Relaxed structures from a DFT study of these cases:
- the reaction O-H* + HfCl4 → O-HfCl3* + HCl on methylated amorphous SiO2 (a model of SiOCH), with 2.8 Si-CH3 and 1.4 OH per nm²
- HfCl4 adsorbed on methylated amorphous SiO2 (a model of SiOCH), with 2.8 Si-CH3 and 1.4 OH per nm²

They can include metastable forms and reference structures, such as a clean host or a free molecule. Learned potentials proposed many of the starting structures, and made any amorphous part.

A slab (C4Cl3H19HfO56Si29), relaxed in r2SCAN+rVV10 with the first 34 atoms held:
112
Lattice="12.0481 0 0 -0.1842 12.0409 0 0 0 30" pbc="T T F"
H 6.495 8.504 6
H 1.397 2.37 6.221
H 5.891 4.253 6.189
H 11.44 11.547 6.236
O 0.269 11.59 6.618
O 0.771 2.226 6.933
O 8.161 3.645 7.092
H 10.634 4.226 7.212
Si 6.606 3.958 7.436
Si 6.571 8.685 7.449
Si 0.771 0.764 7.654
O 7.192 10.182 7.744
H 2.94 4.14 7.884
Si 9.444 3.98 8.027
O 5.941 2.668 8.148
O 7.549 7.546 8.092
O 5.076 8.57 8.086
O 2.237 0.405 8.21
O 6.488 5.182 8.481
O 9.145 0.083 8.704
O 11.695 0.874 8.784
O 9.067 5.368 8.81
O 3.884 10.753 8.875
O 9.703 2.679 8.951
Si 7.654 6.183 8.968
Si 7.948 10.878 9
Si 3.326 0.06 9.346
Si 10.2 1.178 9.301
Si 4.285 9.267 9.312
O 8.806 9.659 9.647
O 2.968 8.441 9.835
O 6.863 11.426 10.101
O 5.329 9.28 10.562
O 2.308 11.819 10.685
Si 3.015 4.299 9.331
O 3.01 5.893 9.471
O 4.473 1.164 9.662
Si 5.366 2.515 9.67
O 4.384 3.746 9.99
O 1.803 3.596 10.15
O 7.307 6.464 10.516
Si 2.849 7.025 10.583
O 6.537 2.628 10.809
O 10.327 1.089 10.904
Si 9.204 9.478 11.21
O 1.408 6.795 11.295
O 11.729 3.263 11.542
O 10.687 10.02 11.466
O 4.136 7.034 11.584
Si 1.301 3.317 11.667
O 9.018 7.967 11.72
Si 7.095 11.466 11.715
Si 10.47 2.336 11.924
O 9.042 3.155 11.875
Si 4.968 8.403 11.92
Si 7.577 2.412 12.037
Si 7.673 7.091 11.953
Si 2.007 0.293 12.133
O 7.935 0.848 12.06
O 8.185 10.356 12.095
O 1.964 1.928 12.215
O 0.315 11.83 12.33
O 6.409 7.968 12.517
O 1.687 4.574 12.644
O 5.869 11.264 12.747
Si 1.157 6.121 12.757
Si 11.442 10.594 12.77
O 3.974 9.253 12.865
O 7.996 5.962 13.036
O 0.28 9.349 13.281
O 2.736 11.617 13.263
O 10.771 1.813 13.414
O 11.696 6.126 13.358
O 7.07 2.758 13.538
H 9.212 3.897 13.73
O 1.93 7.167 13.748
O 10.399 11.227 13.864
Si 3.353 10.28 13.96
Si 1.135 8.476 14.351
Si 5.963 11.245 14.414
Si 10.3 0.682 14.462
O 9.169 4.276 14.618
Si 8.498 5.769 14.576
H 7.046 9.112 14.736
H 8.274 10.369 14.717
O 8.766 0.999 14.818
O 6.217 0.73 14.928
Si 7.37 1.863 14.907
Si 11.297 6.483 14.938
O 2.265 9.497 14.879
O 9.705 6.808 14.953
O 4.53 10.713 14.95
C 7.271 10.13 15.06
H 6.234 5.441 15.443
O 0.051 7.86 15.38
C 7.099 6.038 15.733
H 6.805 7.089 15.704
O 11.183 0.82 15.818
H 11.417 4.174 15.768
H 0.873 5.064 16.071
C 11.831 5.136 16.067
H 7.253 10.155 16.152
C 7.26 2.755 16.504
H 6.342 3.337 16.577
H 8.111 3.404 16.69
H 7.361 5.798 16.764
H 11.517 5.343 17.092
H 7.224 1.989 17.283
Hf 11.585 0.478 17.64
Cl 1.089 10.999 17.732
Cl 9.48 11.64 18.589
Cl 0.111 2.473 18.669

A slab (C4Cl3H19HfO56Si29), relaxed in r2SCAN+rVV10 with the first 34 atoms held:
112
Lattice="12.0481 0 0 -0.1842 12.0409 0 0 0 30" pbc="T T F"
H 6.495 8.504 6
H 1.397 2.37 6.221
H 5.891 4.253 6.189
H 11.44 11.547 6.236
O 0.269 11.59 6.618
O 0.771 2.226 6.933
O 8.161 3.645 7.092
H 10.634 4.226 7.212
Si 6.606 3.958 7.436
Si 6.571 8.685 7.449
Si 0.771 0.764 7.654
O 7.192 10.182 7.744
H 2.94 4.14 7.884
Si 9.444 3.98 8.027
O 5.941 2.668 8.148
O 7.549 7.546 8.092
O 5.076 8.57 8.086
O 2.237 0.405 8.21
O 6.488 5.182 8.481
O 9.145 0.083 8.704
O 11.695 0.874 8.784
O 9.067 5.368 8.81
O 3.884 10.753 8.875
O 9.703 2.679 8.951
Si 7.654 6.183 8.968
Si 7.948 10.878 9
Si 3.326 0.06 9.346
Si 10.2 1.178 9.301
Si 4.285 9.267 9.312
O 8.806 9.659 9.647
O 2.968 8.441 9.835
O 6.863 11.426 10.101
O 5.329 9.28 10.562
O 2.308 11.819 10.685
Si 3.017 4.3 9.33
O 3.016 5.894 9.467
O 4.473 1.163 9.661
Si 5.366 2.514 9.67
O 4.384 3.745 9.99
O 1.802 3.602 10.15
O 7.309 6.462 10.517
Si 2.851 7.024 10.581
O 6.534 2.621 10.812
O 10.328 1.091 10.903
Si 9.203 9.48 11.211
O 1.409 6.791 11.289
O 11.728 3.269 11.54
O 10.682 10.03 11.476
O 4.137 7.033 11.583
Si 1.301 3.319 11.666
O 9.022 7.967 11.719
Si 7.094 11.467 11.715
Si 10.465 2.344 11.917
O 9.036 3.16 11.861
Si 4.971 8.401 11.919
Si 7.578 2.41 12.037
Si 7.677 7.091 11.953
Si 2.008 0.295 12.133
O 7.94 0.845 12.066
O 8.179 10.352 12.096
O 1.963 1.928 12.207
O 0.317 11.832 12.346
O 6.412 7.966 12.516
O 1.689 4.576 12.645
O 5.865 11.269 12.744
Si 1.16 6.123 12.754
Si 11.434 10.601 12.784
O 3.981 9.249 12.87
O 8.004 5.966 13.039
O 0.261 9.351 13.3
O 2.74 11.615 13.257
O 10.753 1.826 13.409
O 11.699 6.127 13.356
O 7.081 2.757 13.541
H 9.198 3.893 13.74
O 1.932 7.175 13.74
O 10.391 11.241 13.875
Si 3.356 10.28 13.958
Si 1.134 8.476 14.355
Si 5.964 11.247 14.411
Si 10.307 0.699 14.474
O 9.161 4.276 14.627
Si 8.5 5.774 14.581
H 7.052 9.112 14.709
H 8.275 10.375 14.72
O 6.23 0.728 14.929
O 8.781 1.016 14.862
Si 7.375 1.869 14.917
Si 11.305 6.475 14.939
O 2.263 9.502 14.876
O 9.715 6.803 14.961
C 7.27 10.126 15.05
O 4.53 10.718 14.95
H 6.223 5.492 15.438
O 0.067 7.842 15.392
H 11.381 4.165 15.741
C 7.104 6.06 15.737
H 6.84 7.12 15.725
O 11.246 0.863 15.787
Cl 2.406 2.048 15.802
H 0.876 5.004 16.019
C 11.836 5.107 16.048
H 7.241 10.134 16.142
C 7.224 2.778 16.5
H 6.317 3.381 16.527
H 8.082 3.409 16.714
H 7.359 5.797 16.764
Hf 0.654 1.093 16.98
H 11.553 5.309 17.083
H 7.137 2.025 17.287
Cl 1.078 11.047 17.757
Cl -0.024 2.439 18.741

A slab (C4Cl4H20HfO56Si29), relaxed in r2SCAN+rVV10 with the first 34 atoms held:
114
Lattice="12.0481 0 0 -0.1842 12.0409 0 0 0 30" pbc="T T F"
H 6.495 8.504 6
H 1.397 2.37 6.221
H 5.891 4.253 6.189
H 11.44 11.547 6.236
O 0.269 11.59 6.618
O 0.771 2.226 6.933
O 8.161 3.645 7.092
H 10.634 4.226 7.212
Si 6.606 3.958 7.436
Si 6.571 8.685 7.449
Si 0.771 0.764 7.654
O 7.192 10.182 7.744
H 2.94 4.14 7.884
Si 9.444 3.98 8.027
O 5.941 2.668 8.148
O 7.549 7.546 8.092
O 5.076 8.57 8.086
O 2.237 0.405 8.21
O 6.488 5.182 8.481
O 9.145 0.083 8.704
O 11.695 0.874 8.784
O 9.067 5.368 8.81
O 3.884 10.753 8.875
O 9.703 2.679 8.951
Si 7.654 6.183 8.968
Si 7.948 10.878 9
Si 3.326 0.06 9.346
Si 10.2 1.178 9.301
Si 4.285 9.267 9.312
O 8.806 9.659 9.647
O 2.968 8.441 9.835
O 6.863 11.426 10.101
O 5.329 9.28 10.562
O 2.308 11.819 10.685
Si 3.01 4.3 9.328
O 3.012 5.895 9.456
O 4.473 1.163 9.66
Si 5.359 2.517 9.664
O 4.376 3.744 9.99
O 1.793 3.603 10.144
O 7.318 6.462 10.518
Si 2.853 7.02 10.575
O 6.541 2.635 10.787
O 10.323 1.094 10.906
Si 9.197 9.494 11.22
O 1.409 6.785 11.28
O 10.661 10.065 11.524
O 11.733 3.261 11.553
O 4.145 7.021 11.569
Si 1.309 3.314 11.665
O 9.024 7.978 11.722
Si 7.08 11.473 11.715
Si 10.464 2.346 11.921
O 9.034 3.161 11.873
Si 4.976 8.39 11.915
Si 7.565 2.424 12.022
Si 7.686 7.089 11.954
Si 2.015 0.289 12.137
O 7.92 0.857 12.063
O 8.167 10.362 12.103
O 1.979 1.924 12.192
O 0.32 11.837 12.363
O 6.417 7.958 12.514
O 1.702 4.572 12.637
Si 1.162 6.117 12.746
O 5.849 11.271 12.737
Si 11.436 10.619 12.827
O 3.988 9.224 12.874
O 8.023 5.961 13.034
O 2.755 11.584 13.233
O 11.7 6.106 13.345
O 0.237 9.353 13.34
O 10.743 1.831 13.422
O 7.021 2.791 13.505
H 9.198 3.883 13.737
O 1.928 7.174 13.726
Si 3.356 10.257 13.956
O 10.434 11.282 13.959
Si 1.128 8.462 14.37
Si 5.939 11.265 14.405
Si 10.23 0.731 14.473
O 9.13 4.244 14.631
Si 8.498 5.758 14.583
H 7.053 9.157 14.737
H 8.27 10.421 14.73
O 8.694 1.051 14.802
O 6.152 0.759 14.894
Si 7.286 1.907 14.882
Si 11.317 6.432 14.936
O 2.267 9.482 14.878
O 9.727 6.764 14.968
O 4.525 10.698 14.951
C 7.265 10.178 15.061
H 6.217 5.482 15.424
O 0.077 7.794 15.398
Cl 1.938 1.648 15.497
H 11.452 4.098 15.676
C 7.092 6.062 15.721
H 6.821 7.119 15.679
O 10.982 0.996 15.937
H 0.898 4.982 16.02
C 11.856 5.05 16.02
H 7.235 10.2 16.153
H 10.444 1.573 16.503
C 7.148 2.789 16.482
H 6.219 3.356 16.542
H 7.982 3.451 16.695
H 7.335 5.827 16.757
H 11.538 5.211 17.053
Cl 0.054 10.515 17.182
Hf 0.798 0.723 17.307
H 7.1 2.019 17.257
Cl 11.449 2.133 18.59
Cl 2.561 0.609 18.809
